Relaxed structures: Fm-3m Mg2Ge(110) on Fd-3m Si(110)

3 cells of Mg2Ge(110) on 4 of Si(110), with [1-1-2] along [1-10]; the film is strained by −1.1% and −1.1% in the plane and +0.6% along its normal. The learned potential PET-MAD placed the film on the substrate, for up to three pairs of terminations. DFT then relaxed up to 6 Å on each side of the interface, with the rest of the substrate held and the rest of the film rigid, and the same atoms of each slab alone.

The interface (30 Ge, 8 H, 60 Mg and 96 Si atoms), relaxed in r2SCAN+rVV10:
194
Lattice="7.6806 0 0 0 10.862 0 0 0 60.48" pbc="T T F"
H 0.008 2.223 7.899
H 3.848 2.223 7.899
H 1.932 4.58 7.899
H 5.772 4.58 7.899
H 0.008 7.654 7.899
H 3.848 7.654 7.899
H 1.932 10.011 7.899
H 5.772 10.011 7.899
Si 1.927 0.02 9.115
Si 5.768 0.02 9.115
Si 0.008 1.355 9.116
Si 3.849 1.355 9.116
Si 1.927 5.451 9.115
Si 5.768 5.451 9.115
Si 0.008 6.786 9.116
Si 3.849 6.786 9.116
Si 0.006 2.723 11.015
Si 3.846 2.723 11.015
Si 1.927 4.077 11.014
Si 5.767 4.077 11.014
Si 0.006 8.154 11.015
Si 3.846 8.154 11.015
Si 1.927 9.508 11.014
Si 5.767 9.508 11.014
Si 1.922 0.004 12.929
Si 5.763 0.004 12.929
Si 0.004 1.359 12.928
Si 3.844 1.359 12.928
Si 1.922 5.435 12.929
Si 5.763 5.435 12.929
Si 0.004 6.79 12.928
Si 3.844 6.79 12.928
Si 0 2.716 14.842
Si 3.84 2.716 14.842
Si 1.92 4.073 14.842
Si 5.76 4.073 14.842
Si 0 8.146 14.842
Si 3.84 8.146 14.842
Si 1.92 9.504 14.842
Si 5.76 9.504 14.842
Si 1.92 0 16.762
Si 5.76 0 16.762
Si 0 1.358 16.762
Si 3.84 1.358 16.762
Si 1.92 5.431 16.762
Si 5.76 5.431 16.762
Si 0 6.789 16.762
Si 3.84 6.789 16.762
Si 0 2.716 18.683
Si 3.84 2.716 18.683
Si 1.92 4.073 18.683
Si 5.76 4.073 18.683
Si 0 8.146 18.683
Si 3.84 8.146 18.683
Si 1.92 9.504 18.683
Si 5.76 9.504 18.683
Si 1.92 0 20.603
Si 5.76 0 20.603
Si 0 1.358 20.603
Si 3.84 1.358 20.603
Si 1.92 5.431 20.603
Si 5.76 5.431 20.603
Si 0 6.789 20.603
Si 3.84 6.789 20.603
Si 0 2.716 22.523
Si 3.84 2.716 22.523
Si 1.92 4.073 22.523
Si 5.76 4.073 22.523
Si 0 8.146 22.523
Si 3.84 8.146 22.523
Si 1.92 9.504 22.523
Si 5.76 9.504 22.523
Si 1.92 0 24.443
Si 5.76 0 24.443
Si 0 1.358 24.443
Si 3.84 1.358 24.443
Si 1.92 5.431 24.443
Si 5.76 5.431 24.443
Si 0 6.789 24.443
Si 3.84 6.789 24.443
Si 3.849 8.143 26.348
Si 5.749 9.505 26.347
Si 0.001 2.709 26.357
Si 3.835 2.71 26.4
Si 1.917 4.076 26.356
Si 5.762 4.074 26.398
Si 7.669 8.161 26.355
Si 1.928 9.486 26.353
Si 0 1.312 28.232
Si 1.915 5.472 28.232
Si 3.837 1.29 28.311
Si 5.758 5.492 28.309
Si 0.004 6.823 28.282
Si 3.829 6.819 28.275
Si 1.911 10.821 28.282
Si 5.767 10.827 28.276
Si 3.758 2.861 30.077
Si 5.833 3.923 30.077
Si 0.092 2.554 30.183
Si 1.822 4.234 30.185
Si 7.632 8.154 30.226
Si 1.959 9.491 30.226
Si 3.878 8.062 30.259
Si 5.714 9.584 30.259
Mg 4.806 0.563 32.127
Mg 4.782 6.216 32.126
Mg 1.936 2.305 32.19
Mg 7.652 4.476 32.19
Ge 4.795 3.389 32.32
Ge 7.336 7.076 32.403
Mg 2.241 7.8 32.441
Mg 7.347 9.841 32.443
Ge 2.252 10.567 32.404
Mg 6.109 2.462 34.504
Ge 0.953 3.39 34.535
Mg 3.478 4.317 34.503
Mg 0.929 0.659 34.626
Mg 0.978 6.121 34.626
Ge 3.552 6.973 34.614
Mg 6.056 7.956 34.585
Mg 3.531 9.685 34.586
Ge 6.035 10.668 34.615
Mg 4.798 0.693 36.823
Mg 2.238 2.5 36.807
Ge 4.793 3.39 36.779
Mg 7.348 4.28 36.807
Mg 4.789 6.087 36.823
Ge 7.35 7.009 36.816
Mg 2.244 7.909 36.831
Mg 7.342 9.732 36.831
Ge 2.236 10.632 36.817
Mg 0.957 0.671 39.072
Mg 6.07 2.487 39.072
Ge 0.953 3.389 39.073
Mg 3.517 4.292 39.072
Mg 0.95 6.108 39.072
Ge 3.513 7.01 39.073
Mg 6.077 7.913 39.072
Mg 3.51 9.729 39.072
Ge 6.073 10.631 39.073
Mg 4.797 0.671 41.328
Mg 2.229 2.487 41.328
Ge 4.793 3.389 41.329
Mg 7.357 4.292 41.328
Mg 4.79 6.108 41.328
Ge 7.353 7.01 41.329
Mg 2.237 7.913 41.328
Mg 7.35 9.729 41.328
Ge 2.233 10.631 41.329
Mg 0.957 0.671 43.584
Mg 6.07 2.487 43.584
Ge 0.953 3.389 43.584
Mg 3.517 4.292 43.584
Mg 0.95 6.108 43.584
Ge 3.513 7.01 43.584
Mg 6.077 7.913 43.584
Mg 3.51 9.729 43.584
Ge 6.073 10.631 43.584
Mg 4.797 0.671 45.84
Mg 2.229 2.487 45.84
Ge 4.793 3.389 45.84
Mg 7.357 4.292 45.84
Mg 4.79 6.108 45.84
Ge 7.353 7.01 45.84
Mg 2.237 7.913 45.84
Mg 7.35 9.729 45.84
Ge 2.233 10.631 45.84
Mg 0.957 0.671 48.096
Mg 6.07 2.487 48.096
Ge 0.953 3.389 48.096
Mg 3.517 4.292 48.096
Mg 0.95 6.108 48.096
Ge 3.513 7.01 48.096
Mg 6.077 7.913 48.096
Mg 3.51 9.729 48.096
Ge 6.073 10.631 48.096
Mg 4.816 0.657 50.375
Mg 2.21 2.501 50.373
Ge 4.793 3.389 50.398
Mg 7.376 4.278 50.375
Mg 4.77 6.122 50.373
Ge 7.353 7.009 50.398
Mg 2.256 7.898 50.375
Mg 7.33 9.742 50.373
Ge 2.233 10.63 50.398
Mg 0.861 0.735 52.54
Mg 6.165 2.42 52.538
Mg 3.421 4.356 52.54
Mg 1.045 6.041 52.538
Mg 5.981 7.976 52.54
Mg 3.605 9.661 52.538
Ge 0.953 3.387 52.64
Ge 3.513 7.008 52.64
Ge 6.073 10.629 52.64

The strained slab of Fm-3m Mg2Ge(110) alone (30 Ge and 60 Mg atoms), relaxed in r2SCAN+rVV10:
90
Lattice="7.6806 0 0 0 10.862 0 0 0 33.6" pbc="T T F"
Ge 4.79 3.384 6.594
Ge 7.35 7.005 6.594
Ge 2.23 10.626 6.594
Mg 4.7 0.733 6.715
Mg 2.319 2.415 6.714
Mg 7.26 4.354 6.714
Mg 4.88 6.035 6.714
Mg 2.14 7.975 6.714
Mg 7.44 9.656 6.715
Mg 0.977 0.652 8.886
Mg 6.043 2.498 8.887
Ge 0.95 3.385 8.857
Mg 3.537 4.272 8.886
Mg 0.923 6.119 8.887
Ge 3.51 7.006 8.857
Mg 6.097 7.893 8.886
Mg 3.482 9.739 8.887
Ge 6.07 10.626 8.858
Mg 4.789 0.675 11.152
Mg 2.231 2.478 11.153
Ge 4.79 3.387 11.17
Mg 7.349 4.296 11.152
Mg 4.791 6.099 11.153
Ge 7.35 7.008 11.17
Mg 2.229 7.917 11.152
Mg 7.352 9.72 11.152
Ge 2.23 10.628 11.17
Mg 0.953 0.671 13.408
Mg 6.066 2.487 13.408
Ge 0.949 3.389 13.409
Mg 3.513 4.292 13.408
Mg 0.946 6.108 13.408
Ge 3.509 7.01 13.409
Mg 6.074 7.912 13.408
Mg 3.506 9.728 13.408
Ge 6.07 10.63 13.409
Mg 4.793 0.671 15.664
Mg 2.226 2.487 15.664
Ge 4.79 3.389 15.664
Mg 7.354 4.292 15.664
Mg 4.786 6.108 15.664
Ge 7.35 7.01 15.664
Mg 2.233 7.912 15.664
Mg 7.347 9.728 15.664
Ge 2.229 10.63 15.664
Mg 0.953 0.671 17.92
Mg 6.066 2.487 17.92
Ge 0.949 3.389 17.92
Mg 3.513 4.292 17.92
Mg 0.946 6.108 17.92
Ge 3.509 7.01 17.92
Mg 6.074 7.912 17.92
Mg 3.506 9.728 17.92
Ge 6.07 10.63 17.92
Mg 4.793 0.671 20.176
Mg 2.226 2.487 20.176
Ge 4.79 3.389 20.176
Mg 7.354 4.292 20.176
Mg 4.786 6.108 20.176
Ge 7.35 7.01 20.176
Mg 2.233 7.912 20.176
Mg 7.347 9.728 20.176
Ge 2.229 10.63 20.176
Mg 0.953 0.671 22.431
Mg 6.066 2.487 22.431
Ge 0.949 3.389 22.432
Mg 3.513 4.292 22.431
Mg 0.946 6.108 22.431
Ge 3.509 7.01 22.432
Mg 6.074 7.912 22.431
Mg 3.506 9.728 22.431
Ge 6.07 10.63 22.432
Mg 4.813 0.656 24.711
Mg 2.206 2.5 24.709
Ge 4.79 3.388 24.734
Mg 7.373 4.277 24.711
Mg 4.766 6.121 24.709
Ge 7.35 7.009 24.734
Mg 2.252 7.898 24.711
Mg 7.327 9.742 24.709
Ge 2.23 10.629 24.734
Mg 0.857 0.734 26.876
Mg 6.162 2.419 26.874
Mg 3.417 4.355 26.876
Mg 1.041 6.04 26.874
Mg 5.978 7.976 26.876
Mg 3.601 9.661 26.874
Ge 0.95 3.387 26.976
Ge 3.51 7.007 26.976
Ge 6.07 10.628 26.976
